Relaxed point defects in Mo3Se4Li2 (P1)

Each is one defect in a periodic cell, named by the atoms that it adds and removes. Nearby atoms may have rearranged, and its site needn't be the most stable one. Unless it was free, the lattice is the bulk crystal's, which may come from another functional.

One Se vacancy (Li16Mo24Se31), relaxed in r2SCAN:
71
Lattice="5.8036 6.3614 6.8154 -6.9232 7.5752 -6.8174 -0.1736 -15.112 13.8549" pbc="T T T"
Se -6.158 5.361 -4.289
Mo -3.963 5.519 -2.815
Mo -2.991 3.365 -1.644
Se -1.768 5.671 -1.41
Se -5.206 4.454 -0.79
Li -2.386 0.348 -0.176
Li -0.462 3.993 0.117
Li -1.613 7.306 0.645
Li -5.037 -0.727 0.926
Se -2.33 2.579 0.936
Se 0.613 8.354 1.443
Mo -4.561 3.694 1.798
Se -2.762 -1.013 2.073
Se -3.287 5.972 2.095
Se 0.238 4.718 2.562
Se -6.253 -2.23 2.678
Mo -3.624 1.509 2.947
Mo -1.806 -3.155 3.225
Mo -2.341 3.817 3.224
Mo 1.226 2.559 3.681
Mo 0.596 9.558 3.744
Mo 2.447 4.885 4.015
Mo -4.047 -2.063 4.135
Li -0.712 6.46 4.145
Li -0.151 -0.531 4.151
Se -1.406 1.644 4.322
Se 2.151 0.439 4.885
Se 1.587 7.407 4.93
Mo 3.399 2.723 5.172
Mo -3.075 -4.226 5.295
Se -1.855 -1.928 5.546
Se -2.359 5.004 5.555
Se 1.192 3.826 6.042
Se -5.308 -3.189 6.164
Li -0.906 2.765 6.72
Li -0.469 -3.748 7.016
Li 2.052 -0.808 7.09
Li -4.875 -7.637 7.424
Li -1.252 -7.213 7.501
Li -1.719 -0.293 7.611
Se 3.994 1.936 7.762
Se -2.443 -5.001 7.855
Se 1.047 -6.096 8.373
Se 0.526 0.778 8.374
Mo 1.782 3.042 8.621
Mo -4.647 -3.962 8.757
Se -2.927 -8.533 8.959
Se -3.394 -1.567 9.024
Se 0.156 -2.794 9.503
Mo 2.748 0.881 9.798
Mo -3.712 -6.025 9.885
Mo -1.907 -10.687 10.131
Mo -2.419 -3.742 10.143
Mo 1.077 -4.951 10.69
Mo 0.509 1.973 10.68
Li -0.255 -8.016 11.028
Mo 2.364 -2.643 10.962
Li -0.843 -1.038 10.991
Se 4.935 1.069 11.219
Se -1.46 -5.863 11.347
Se 2.064 -7.115 11.827
Se 1.483 -0.152 11.895
Mo 3.305 -4.831 12.097
Se -2.415 -2.569 12.456
Se 1.115 -3.691 12.969
Li -1.033 -4.59 13.8
Li 1.928 -8.423 14.028
Se 3.918 -5.598 14.676
Mo 1.686 -4.494 15.529
Mo 2.663 -6.654 16.709
Se 4.836 -6.453 18.139
